Relaxed structures from a DFT study of interstitial H in amorphous In-Ga-Zn oxide (In:Ga:Zn = 1:1:2)

They can include metastable forms and reference structures, such as a clean host or a free molecule. Learned potentials proposed many of the starting structures, and made any amorphous part.

A periodic cell (Ga18HIn18O90Zn36, charge +1), relaxed in r2SCAN:
163
Lattice="12.8336 0 0 0 12.8336 0 0 0 12.8336" pbc="T T T"
O 2.223 12.598 0.027
O 11.465 5.369 0.149
O 3.052 7.207 0.079
Zn 4.894 7.929 0.077
O 7.819 9.347 0.058
Zn 5.716 12.359 0.086
O 8.105 5.908 0.223
Zn 11.806 1.68 0.535
O 7.607 12.693 0.693
Zn 8.111 7.637 1.049
Ga 8.299 1.636 1.13
O 3.632 2.098 1.146
O 12.474 12.723 1.118
O 0.645 7.166 1.23
O 10.123 7.839 1.224
O 1.613 10.05 1.344
Zn 3.083 11.213 1.318
Ga 2.126 1.067 1.398
O 10.118 1.393 1.409
O 0.792 2.376 1.389
O 9.927 10.663 1.383
Zn 7.922 10.803 1.412
O 5.555 4.587 1.533
Ga 2.218 6.234 1.479
O 4.887 11.53 1.601
In 11.614 6.517 1.944
O 5.434 7.789 1.89
In 10.796 12.384 2.243
Zn 4.081 3.549 2.29
Zn 10.371 9.195 2.608
O 2.537 4.811 2.676
O 7.84 2.14 2.838
Zn 0.743 3.636 2.821
In 6.299 6.003 2.812
Zn 1.079 8.807 2.842
O 2.489 0.028 2.915
O 7.948 7.202 2.933
O 2.626 7.509 3.037
O 7.088 10.543 3.133
O 12.213 5.039 3.241
O 12.014 8.444 3.237
Ga 4.358 8.172 3.304
Ga 5.373 11.156 3.337
Zn 1.031 11.872 3.623
O 9.258 12.417 3.648
Zn 6.482 2.893 3.892
O 12.107 12.489 3.894
O 4.211 9.854 3.995
O 4.606 2.771 4.072
Zn 3.716 0.879 4.231
O 9.398 9.412 4.319
Ga 8.416 10.962 4.336
In 9.095 1.5 4.413
O 7.077 4.774 4.438
O 4.887 6.645 4.357
O 1.086 10.12 4.417
In 2.902 5.853 4.535
O 5.32 12.551 4.546
Ga 8.458 7.835 4.561
O 0.725 3.314 4.744
O 9.801 3.498 4.761
Zn 11.971 9.529 4.855
O 9.772 6.567 4.971
Ga 12.614 4.869 5.055
Ga 8.811 5.02 5.125
O 1.041 6.216 5.338
Zn 2.758 9.993 5.402
H 10.482 3.451 5.456
O 7.301 1.675 5.62
Ga 11.698 12.638 5.676
O 7.138 7.703 5.811
O 3.014 1.425 5.933
Ga 6.504 0.016 5.951
O 10.417 1.082 5.994
O 7.796 11.517 5.965
O 11.117 10.91 6.082
Zn 1.203 2.116 6.155
In 4.254 2.972 6.288
O 3.683 5.028 6.279
In 6.063 5.851 6.274
O 2.754 8.215 6.378
O 12.132 8.248 6.367
O 0.39 0.351 6.555
O 11.581 4.888 6.583
Zn 10.797 6.756 6.628
Ga 1.006 7.555 6.589
O 2.902 11.465 6.681
O 8.222 4.993 6.863
Zn 7.685 2.947 7.067
O 5.963 3.811 7.12
Zn 7.003 9.095 7.153
Zn 9.37 11.254 7.184
O 5.176 9.7 7.319
Zn 11.879 9.86 7.551
O 5.696 12.678 7.596
Ga 4.114 8.221 7.692
O 8.732 9.55 7.739
Ga 4.406 11.341 7.673
Ga 1.446 12.143 7.668
O 1.341 3.378 7.755
Zn 10.404 1.508 7.912
Zn 2.749 4.723 7.985
O 5.385 6.92 7.984
Zn 12.446 4.093 8.187
O 0.697 10.583 8.195
O 0.761 6.928 8.282
O 10.2 12.43 8.433
O 8.989 2.808 8.462
O 3.872 3.001 8.467
O 10.055 6.759 8.454
In 8.979 4.988 8.834
O 11.765 2.34 9.002
O 1.693 0.374 9.213
Zn 2.234 2.292 9.155
In 5.615 3.614 9.317
O 3.241 8.492 9.299
O 11.463 9.161 9.305
In 9.288 8.718 9.513
O 4.089 11.579 9.491
Ga 2.006 7.184 9.593
O 6.686 1.847 9.705
O 2.962 5.624 9.671
In 11.811 7.087 9.692
In 5.79 0.008 9.802
O 7.071 5.039 9.786
Zn 6.191 6.833 9.861
O 12.328 5.059 9.994
O 7.23 8.491 10.035
Zn 0.199 10.255 10.035
Zn 12.808 1.067 10.07
Ga 10.495 12.083 10.184
Zn 3.6 9.986 10.541
In 8.508 2.362 10.605
Zn 11.362 3.485 10.656
O 12.27 12.098 10.712
O 9.591 4.23 10.763
Zn 2.813 0.088 10.922
O 0.785 7.311 10.982
O 9.573 10.632 10.954
O 9.57 0.633 11.075
O 2.455 2.152 11.094
O 10.14 7.539 11.119
O 6.793 11.484 11.062
O 1.789 10.232 11.241
O 4.969 3.805 11.415
Ga 6.713 9.635 11.374
O 4.718 0.45 11.583
In 3.611 5.452 11.628
O 12.441 2.283 11.679
O 5.457 6.466 11.673
Zn 8.448 12.108 11.846
Zn 0.184 5.589 11.914
O 4.943 9.525 11.851
Zn 4.178 2.22 12.14
Zn 9.779 5.766 12.132
O 12.281 9.627 12.312
Zn 1.299 3.035 12.354
In 6.631 4.643 12.491
In 10.273 9.249 12.459
O 7.7 2.707 12.572
In 1.311 8.583 12.598
In 0.43 11.437 12.621
O 1.875 4.863 12.688

A periodic cell (Ga18HIn18O90Zn36, charge +1), relaxed in HSE06:
163
Lattice="12.8336 0 0 0 12.8336 0 0 0 12.8336" pbc="T T T"
O 2.214 12.601 0.033
O 11.464 5.382 0.149
O 3.041 7.202 0.066
Zn 4.885 7.919 0.072
O 7.822 9.346 0.06
Zn 5.717 12.393 0.122
O 8.099 5.899 0.2
Zn 11.822 1.668 0.529
O 7.61 12.695 0.692
Zn 8.128 7.619 1.041
Ga 8.307 1.638 1.133
O 3.635 2.108 1.137
O 12.459 12.705 1.112
O 0.648 7.162 1.213
O 10.132 7.841 1.224
O 1.62 10.041 1.326
Zn 3.078 11.219 1.3
Ga 2.14 1.073 1.4
O 10.121 1.383 1.39
O 0.803 2.371 1.382
O 9.931 10.664 1.392
Zn 7.926 10.797 1.417
Ga 2.221 6.244 1.473
O 5.593 4.574 1.576
O 4.878 11.536 1.615
In 11.626 6.526 1.93
O 5.412 7.775 1.892
In 10.786 12.389 2.238
Zn 4.084 3.55 2.293
Zn 10.368 9.191 2.615
O 2.545 4.825 2.667
O 7.855 2.129 2.843
Zn 0.733 3.641 2.808
In 6.289 6.021 2.833
Zn 1.084 8.826 2.836
O 2.483 0.053 2.925
O 7.934 7.208 2.931
O 2.621 7.51 3.033
O 7.084 10.561 3.136
O 12.216 5.059 3.232
O 12.022 8.457 3.228
Ga 4.348 8.172 3.304
Ga 5.369 11.157 3.345
Zn 1.02 11.899 3.629
O 9.258 12.422 3.647
Zn 6.498 2.917 3.876
O 12.084 12.475 3.89
O 4.216 9.849 3.999
O 4.623 2.775 4.072
Zn 3.733 0.886 4.241
O 9.376 9.41 4.311
Ga 8.415 10.969 4.332
In 9.083 1.487 4.429
O 7.077 4.791 4.445
O 4.875 6.651 4.359
O 1.102 10.139 4.41
In 2.905 5.855 4.523
Ga 8.45 7.832 4.559
O 5.32 12.54 4.564
O 0.701 3.306 4.727
O 9.787 3.489 4.757
Zn 12.004 9.53 4.858
Ga 12.62 4.87 5.042
O 9.756 6.567 4.979
Ga 8.812 5.017 5.126
O 1.058 6.202 5.339
H 10.479 3.445 5.434
Zn 2.762 9.999 5.413
O 7.302 1.662 5.628
Ga 11.689 12.634 5.673
O 7.138 7.69 5.813
O 3.029 1.456 5.933
Ga 6.505 0.008 5.965
O 10.414 1.079 5.992
O 7.808 11.527 5.959
Zn 1.208 2.123 6.145
O 11.12 10.906 6.087
In 4.26 2.996 6.277
O 3.677 5.029 6.262
In 6.075 5.853 6.288
O 2.745 8.222 6.392
O 12.146 8.24 6.361
O 0.399 0.341 6.524
O 11.593 4.89 6.566
Zn 10.797 6.747 6.632
Ga 1.01 7.537 6.59
O 2.904 11.466 6.705
O 8.231 4.982 6.862
Zn 7.68 2.952 7.059
O 5.96 3.821 7.112
Zn 6.994 9.065 7.173
Zn 9.366 11.239 7.19
O 5.169 9.702 7.342
Zn 11.892 9.846 7.55
O 5.707 12.662 7.613
Ga 4.108 8.224 7.697
Ga 4.406 11.343 7.694
Ga 1.438 12.15 7.663
O 1.35 3.38 7.751
O 8.715 9.547 7.769
Zn 10.385 1.499 7.92
Zn 2.756 4.727 7.984
O 5.386 6.932 7.976
Zn 12.456 4.093 8.18
O 0.683 10.605 8.206
O 0.755 6.928 8.283
O 10.196 12.419 8.441
O 8.967 2.8 8.471
O 3.888 3.028 8.463
O 10.053 6.738 8.464
In 8.972 4.975 8.832
O 11.761 2.341 8.99
Zn 2.261 2.281 9.133
O 1.683 0.385 9.202
In 5.625 3.606 9.32
O 3.23 8.488 9.297
O 11.46 9.146 9.301
In 9.293 8.715 9.524
O 4.087 11.59 9.507
Ga 1.993 7.187 9.593
O 6.671 1.842 9.728
O 7.065 5.038 9.746
O 2.954 5.637 9.673
In 11.802 7.084 9.693
In 5.796 12.83 9.818
Zn 6.201 6.828 9.874
O 12.321 5.069 9.991
Zn 0.189 10.265 10.04
Zn 12.8 1.068 10.069
O 7.245 8.479 10.053
Ga 10.487 12.082 10.19
Zn 3.598 9.977 10.541
In 8.493 2.362 10.611
Zn 11.363 3.485 10.636
O 9.582 4.214 10.749
O 12.259 12.102 10.723
Zn 2.818 0.093 10.921
O 0.774 7.323 10.976
O 9.584 10.629 10.967
O 6.803 11.473 11.044
O 9.548 0.635 11.058
O 2.466 2.141 11.082
O 10.148 7.552 11.121
O 1.784 10.232 11.249
O 4.979 3.813 11.42
Ga 6.721 9.633 11.377
O 4.73 0.446 11.591
In 3.609 5.451 11.614
O 12.442 2.291 11.673
O 5.451 6.445 11.682
O 4.954 9.509 11.84
Zn 8.442 12.104 11.842
Zn 0.187 5.6 11.915
Zn 4.182 2.22 12.127
Zn 9.779 5.754 12.122
Zn 1.308 3.027 12.342
O 12.28 9.634 12.321
In 6.619 4.632 12.53
In 10.28 9.251 12.465
O 7.701 2.71 12.578
In 1.301 8.584 12.591
In 0.429 11.433 12.626
O 1.882 4.86 12.666

A periodic cell (Ga18HIn18O90Zn36, charge +1), relaxed in r2SCAN:
163
Lattice="12.8336 0 0 0 12.8336 0 0 0 12.8336" pbc="T T T"
O 2.231 12.596 0.028
O 11.479 5.382 0.13
O 3.061 7.199 0.12
Zn 4.902 7.933 0.093
O 7.835 9.347 0.062
Zn 5.732 12.371 0.089
O 8.118 5.911 0.222
Zn 11.824 1.699 0.545
O 7.625 12.707 0.694
Ga 8.314 1.651 1.131
O 3.638 2.103 1.145
Zn 8.123 7.636 1.058
O 12.476 12.731 1.113
O 10.132 7.84 1.226
O 0.649 7.154 1.275
Zn 3.098 11.215 1.324
Ga 2.129 1.069 1.398
O 10.136 1.422 1.429
O 0.81 2.388 1.393
O 1.633 10.043 1.364
O 9.934 10.673 1.385
Zn 7.932 10.81 1.409
O 5.522 4.623 1.523
Ga 2.213 6.206 1.501
O 4.903 11.541 1.603
O 5.433 7.798 1.911
In 11.604 6.5 1.953
In 10.798 12.395 2.244
Zn 4.092 3.543 2.302
Zn 10.392 9.206 2.603
O 2.503 4.783 2.734
O 7.846 2.157 2.83
In 6.295 6.009 2.825
O 2.502 0.02 2.907
Zn 0.747 3.644 2.865
O 7.955 7.197 2.939
Zn 1.08 8.797 2.86
O 2.627 7.486 3.085
O 7.114 10.572 3.137
O 12.144 4.975 3.221
Ga 4.361 8.174 3.328
O 12.017 8.447 3.252
Ga 5.398 11.174 3.337
Zn 1.051 11.853 3.613
O 9.271 12.474 3.666
Zn 6.497 2.876 3.913
O 12.107 12.386 3.893
O 4.233 9.869 3.992
O 4.619 2.771 4.076
Zn 3.724 0.883 4.222
O 9.409 9.425 4.312
Ga 8.452 10.996 4.332
In 9.178 1.604 4.389
O 7.063 4.774 4.443
O 4.891 6.65 4.385
O 1.114 10.107 4.434
O 0.262 2.948 4.647
O 9.91 3.586 4.636
In 2.9 5.863 4.565
Ga 8.487 7.835 4.562
O 5.332 12.567 4.553
Ga 11.694 4.122 4.826
Zn 11.97 9.563 4.853
O 9.783 6.55 4.967
Ga 8.822 4.983 5.089
Zn 2.8 10.041 5.396
O 1.064 6.279 5.452
O 7.35 1.693 5.603
Ga 11.705 12.637 5.666
H 0.43 5.616 5.829
O 7.166 7.718 5.815
Ga 6.542 0.039 5.94
O 2.96 1.485 5.874
O 10.431 1.081 5.989
O 7.795 11.502 5.968
Zn 1.141 2.111 6.132
O 11.105 10.921 6.096
In 4.257 2.968 6.296
O 3.656 5.008 6.285
In 6.108 5.857 6.279
O 2.801 8.271 6.387
O 12.153 8.298 6.378
O 11.812 4.963 6.497
O 0.386 0.317 6.576
Zn 10.882 6.746 6.573
Ga 1.047 7.711 6.652
O 2.935 11.501 6.684
O 8.249 4.975 6.841
Zn 7.706 2.951 7.066
O 5.973 3.811 7.115
Zn 7.044 9.149 7.111
Zn 9.373 11.29 7.19
O 5.212 9.72 7.326
Zn 11.854 9.896 7.572
O 5.718 12.712 7.586
O 1.371 3.361 7.722
Ga 4.159 8.239 7.706
Ga 4.441 11.362 7.672
Ga 1.458 12.125 7.673
O 8.759 9.576 7.751
Zn 10.428 1.527 7.893
Zn 2.764 4.718 8.011
O 5.389 6.902 7.985
Zn 12.481 4.093 8.155
O 0.736 10.539 8.178
O 0.789 7 8.306
O 10.109 6.749 8.414
O 10.215 12.451 8.443
O 9.009 2.815 8.465
O 3.892 2.991 8.474
In 9.005 4.999 8.817
O 11.794 2.353 8.987
Zn 2.245 2.275 9.137
O 1.705 0.36 9.219
In 5.636 3.62 9.315
O 3.286 8.493 9.317
O 11.477 9.178 9.324
In 9.302 8.72 9.51
O 4.117 11.584 9.49
Ga 2.037 7.199 9.621
O 6.707 1.856 9.712
O 2.96 5.62 9.694
In 11.833 7.096 9.685
In 5.81 0.02 9.807
O 7.093 5.052 9.767
Zn 6.207 6.839 9.864
O 12.367 5.066 9.965
O 7.246 8.494 10.043
Zn 0.233 10.254 10.028
Zn 12.818 1.07 10.072
Ga 10.509 12.089 10.191
In 8.534 2.374 10.604
Zn 11.39 3.501 10.638
Zn 3.617 10 10.553
O 9.616 4.243 10.749
O 12.29 12.091 10.706
Zn 2.825 0.098 10.93
O 0.806 7.311 11.005
O 9.584 10.64 10.96
O 9.592 0.643 11.086
O 2.463 2.16 11.086
O 10.155 7.542 11.108
O 6.802 11.489 11.073
O 1.8 10.22 11.252
O 4.986 3.811 11.413
Ga 6.726 9.638 11.381
O 4.729 0.459 11.584
O 12.45 2.29 11.675
In 3.627 5.455 11.65
O 5.467 6.476 11.677
Zn 8.462 12.117 11.848
Zn 0.202 5.585 11.905
O 4.957 9.528 11.864
Zn 4.187 2.229 12.139
Zn 9.788 5.769 12.12
Zn 1.312 3.033 12.36
O 12.29 9.621 12.353
In 6.64 4.649 12.501
In 10.279 9.251 12.459
O 7.721 2.722 12.568
In 1.316 8.576 12.629
In 0.436 11.436 12.625
O 1.89 4.863 12.714

A periodic cell (Ga18HIn18O90Zn36, charge +1), relaxed in HSE06:
163
Lattice="12.8336 0 0 0 12.8336 0 0 0 12.8336" pbc="T T T"
O 2.222 12.601 0.034
O 11.479 5.394 0.125
O 3.049 7.194 0.106
Zn 4.892 7.923 0.09
O 7.838 9.345 0.066
Zn 5.732 12.397 0.121
O 8.113 5.904 0.194
Zn 11.839 1.685 0.537
O 7.626 12.708 0.693
Zn 8.142 7.617 1.05
Ga 8.322 1.651 1.135
O 3.643 2.112 1.138
O 12.465 12.714 1.11
O 10.144 7.84 1.225
O 0.651 7.15 1.259
O 1.639 10.034 1.35
Zn 3.088 11.229 1.326
Ga 2.144 1.077 1.399
O 10.139 1.407 1.404
O 0.82 2.382 1.386
O 9.941 10.672 1.394
Zn 7.939 10.804 1.415
Ga 2.215 6.214 1.492
O 5.557 4.613 1.564
O 4.895 11.547 1.619
In 11.614 6.501 1.935
O 5.41 7.782 1.914
In 10.791 12.399 2.239
Zn 4.096 3.544 2.305
Zn 10.391 9.199 2.61
O 2.505 4.794 2.724
O 7.864 2.15 2.836
In 6.285 6.025 2.849
O 2.497 0.038 2.912
Zn 0.737 3.648 2.853
O 7.941 7.203 2.936
Zn 1.084 8.812 2.855
O 2.622 7.484 3.081
O 7.113 10.591 3.14
O 12.127 4.979 3.205
O 12.026 8.455 3.246
Ga 4.35 8.172 3.329
Ga 5.397 11.172 3.346
Zn 1.038 11.881 3.62
O 9.276 12.481 3.666
Zn 6.513 2.892 3.905
O 12.087 12.383 3.891
O 4.239 9.862 3.996
O 4.635 2.773 4.074
Zn 3.741 0.888 4.231
O 9.389 9.424 4.304
Ga 8.454 11.005 4.329
In 9.173 1.596 4.405
O 7.067 4.789 4.449
O 4.879 6.653 4.388
O 1.129 10.127 4.425
O 0.261 2.958 4.636
O 9.908 3.58 4.636
In 2.899 5.861 4.551
Ga 8.482 7.833 4.557
O 5.333 12.556 4.569
Ga 11.69 4.123 4.811
Zn 12.004 9.562 4.856
O 9.768 6.55 4.973
Ga 8.825 4.98 5.087
Zn 2.803 10.046 5.406
O 1.078 6.273 5.451
O 7.352 1.683 5.609
Ga 11.697 12.633 5.665
H 0.436 5.614 5.808
O 7.167 7.706 5.813
O 2.973 1.512 5.873
Ga 6.544 0.032 5.952
O 10.43 1.079 5.991
O 7.809 11.516 5.962
Zn 1.144 2.115 6.12
O 11.109 10.916 6.099
In 4.255 2.994 6.285
O 3.635 5.007 6.269
In 6.127 5.859 6.294
O 2.791 8.28 6.404
O 12.167 8.293 6.375
O 0.396 0.307 6.546
O 11.822 4.964 6.477
Zn 10.883 6.737 6.574
Ga 1.05 7.693 6.655
O 2.938 11.501 6.706
O 8.256 4.964 6.837
Zn 7.695 2.955 7.06
O 5.964 3.824 7.104
Zn 7.034 9.116 7.132
Zn 9.371 11.273 7.194
O 5.207 9.721 7.347
Zn 11.87 9.885 7.57
O 5.731 12.696 7.602
O 1.374 3.359 7.723
Ga 4.153 8.242 7.711
Ga 4.442 11.363 7.69
Ga 1.452 12.134 7.671
O 8.74 9.572 7.779
Zn 10.405 1.516 7.904
Zn 2.763 4.72 8.009
O 5.394 6.917 7.975
Zn 12.488 4.093 8.147
O 0.723 10.564 8.194
O 0.783 7 8.309
O 10.108 6.725 8.422
O 8.983 2.807 8.473
O 3.905 3.018 8.469
O 10.211 12.438 8.451
In 8.998 4.985 8.812
O 11.786 2.355 8.975
Zn 2.271 2.266 9.12
O 1.695 0.371 9.212
In 5.644 3.613 9.318
O 3.276 8.488 9.316
O 11.472 9.165 9.319
In 9.307 8.722 9.522
O 4.118 11.593 9.504
Ga 2.025 7.203 9.623
O 6.691 1.852 9.734
O 7.086 5.051 9.723
O 2.953 5.632 9.695
In 11.823 7.095 9.684
In 5.815 0.009 9.822
Zn 6.218 6.833 9.878
O 12.358 5.077 9.962
Zn 0.22 10.265 10.037
Zn 12.808 1.074 10.069
O 7.263 8.483 10.062
Ga 10.502 12.089 10.197
In 8.517 2.375 10.611
Zn 11.39 3.502 10.619
Zn 3.616 9.991 10.555
O 9.606 4.227 10.734
O 12.278 12.098 10.718
Zn 2.828 0.105 10.933
O 0.794 7.325 11
O 9.596 10.637 10.975
O 9.567 0.644 11.066
O 2.475 2.154 11.078
O 10.159 7.554 11.107
O 6.813 11.479 11.055
O 1.795 10.219 11.261
O 4.996 3.82 11.419
Ga 6.734 9.636 11.386
O 4.741 0.455 11.592
In 3.625 5.453 11.634
O 12.451 2.299 11.668
O 5.46 6.455 11.686
Zn 8.456 12.115 11.845
Zn 0.205 5.597 11.902
O 4.968 9.511 11.853
Zn 4.193 2.229 12.128
Zn 9.788 5.758 12.107
Zn 1.319 3.027 12.35
O 12.291 9.63 12.357
In 6.628 4.638 12.541
In 10.289 9.251 12.465
O 7.72 2.725 12.577
In 1.306 8.578 12.624
In 0.437 11.434 12.631
O 1.897 4.862 12.692

A periodic cell (Ga18HIn18O90Zn36, charge +1), relaxed in r2SCAN:
163
Lattice="12.8336 0 0 0 12.8336 0 0 0 12.8336" pbc="T T T"
O 7.81 9.366 0.046
O 2.222 12.578 0.04
O 3.054 7.199 0.089
Zn 4.9 7.922 0.066
Zn 5.711 12.349 0.067
O 11.445 5.388 0.194
O 8.091 5.918 0.237
Zn 11.788 1.675 0.539
O 7.602 12.693 0.661
Zn 8.073 7.66 1.05
Ga 8.274 1.636 1.12
O 3.617 2.118 1.133
O 12.453 12.721 1.107
O 10.088 7.875 1.22
O 0.649 7.129 1.258
O 1.623 10.027 1.345
Zn 3.097 11.183 1.317
Ga 2.139 1.048 1.401
O 10.105 1.423 1.432
O 0.795 2.362 1.424
O 9.924 10.693 1.383
Zn 7.917 10.822 1.4
O 5.501 4.637 1.511
Ga 2.233 6.208 1.482
O 4.895 11.527 1.597
In 11.587 6.582 1.934
O 5.463 7.792 1.876
Zn 4.098 3.544 2.304
In 10.79 12.407 2.263
Zn 10.363 9.228 2.6
O 2.487 4.797 2.72
O 7.757 2.072 2.807
In 6.318 5.992 2.823
Zn 1.088 8.796 2.845
O 2.499 0.027 2.929
Zn 0.876 3.521 2.918
O 7.955 7.214 2.934
O 2.65 7.503 3.026
O 7.114 10.58 3.135
O 12.004 8.417 3.218
O 11.947 4.933 3.323
Ga 4.389 8.171 3.293
Ga 5.391 11.167 3.338
H 11.113 4.361 3.451
Zn 1.043 11.871 3.649
O 9.288 12.493 3.697
Zn 6.505 2.887 3.934
O 12.129 12.516 3.897
O 4.218 9.856 3.979
O 4.61 2.773 4.074
Zn 3.733 0.873 4.249
In 9.217 1.676 4.334
O 9.942 3.618 4.305
O 9.416 9.435 4.314
Ga 8.453 11.011 4.33
O 7.096 4.782 4.441
O 4.902 6.653 4.366
O 1.074 10.1 4.408
In 2.894 5.914 4.566
Ga 8.5 7.83 4.557
O 5.334 12.556 4.553
O 0.674 3.293 4.79
Zn 11.95 9.52 4.851
Ga 8.941 4.917 5.031
O 9.801 6.563 4.965
Ga 12.564 4.798 5.205
O 0.946 6.218 5.237
Zn 2.755 9.962 5.39
O 7.357 1.696 5.588
Ga 11.683 12.661 5.673
O 7.193 7.732 5.822
Ga 6.555 0.043 5.927
O 3.016 1.444 5.935
O 10.405 1.098 5.995
O 7.788 11.485 5.971
O 11.125 10.921 6.077
Zn 1.206 2.092 6.212
In 4.254 3.005 6.273
O 3.577 5.006 6.281
In 6.204 5.858 6.261
O 2.736 8.147 6.327
O 12.117 8.259 6.369
O 0.387 0.336 6.569
Zn 10.751 6.789 6.648
Ga 0.967 7.511 6.563
O 11.615 4.978 6.735
O 2.898 11.449 6.655
O 8.324 4.928 6.789
Zn 7.711 2.949 7.038
O 5.979 3.837 7.098
Zn 7.028 9.184 7.096
Zn 9.384 11.285 7.183
O 5.167 9.679 7.258
Ga 4.123 8.183 7.64
Zn 11.879 9.872 7.553
Ga 4.424 11.334 7.623
O 5.711 12.677 7.563
Ga 1.455 12.127 7.669
O 1.326 3.354 7.789
O 8.746 9.583 7.752
Zn 10.419 1.541 7.888
O 5.38 6.876 7.947
Zn 2.729 4.714 8.006
O 0.711 10.568 8.197
Zn 12.454 4.09 8.273
O 0.759 6.903 8.271
O 10.226 12.451 8.431
O 8.978 2.798 8.479
O 3.882 3.004 8.458
O 10.025 6.781 8.477
In 9.002 4.97 8.804
O 11.753 2.338 9.045
O 1.702 0.361 9.22
Zn 2.262 2.274 9.166
O 3.247 8.48 9.247
In 5.628 3.624 9.294
O 11.471 9.159 9.309
O 4.102 11.555 9.444
In 9.281 8.719 9.514
Ga 2.005 7.186 9.579
O 6.668 1.845 9.708
O 7.084 5.053 9.732
O 2.941 5.616 9.686
In 11.807 7.088 9.697
In 5.776 0.004 9.774
Zn 6.192 6.835 9.829
O 7.225 8.491 10.032
Zn 0.206 10.252 10.034
Zn 12.817 1.068 10.085
O 12.317 5.067 10.06
Ga 10.504 12.1 10.181
Zn 3.596 9.973 10.499
In 8.497 2.362 10.599
Zn 11.34 3.475 10.696
O 12.279 12.094 10.721
O 9.581 4.242 10.767
Zn 2.801 0.076 10.934
O 9.578 10.643 10.943
O 0.792 7.312 10.981
O 6.781 11.484 11.042
O 9.577 0.644 11.081
O 2.449 2.144 11.107
O 10.146 7.549 11.132
O 1.792 10.221 11.238
O 4.973 3.804 11.4
Ga 6.697 9.638 11.362
O 4.7 0.435 11.566
In 3.614 5.447 11.63
O 5.456 6.467 11.648
O 12.45 2.292 11.706
O 4.926 9.519 11.834
Zn 8.439 12.11 11.817
Zn 0.175 5.591 11.943
Zn 4.19 2.214 12.127
Zn 9.762 5.78 12.13
Zn 1.31 3.03 12.383
O 12.282 9.607 12.352
In 6.622 4.65 12.494
In 10.261 9.271 12.453
O 7.69 2.717 12.558
In 1.319 8.57 12.602
In 0.423 11.423 12.631
O 1.878 4.862 12.71
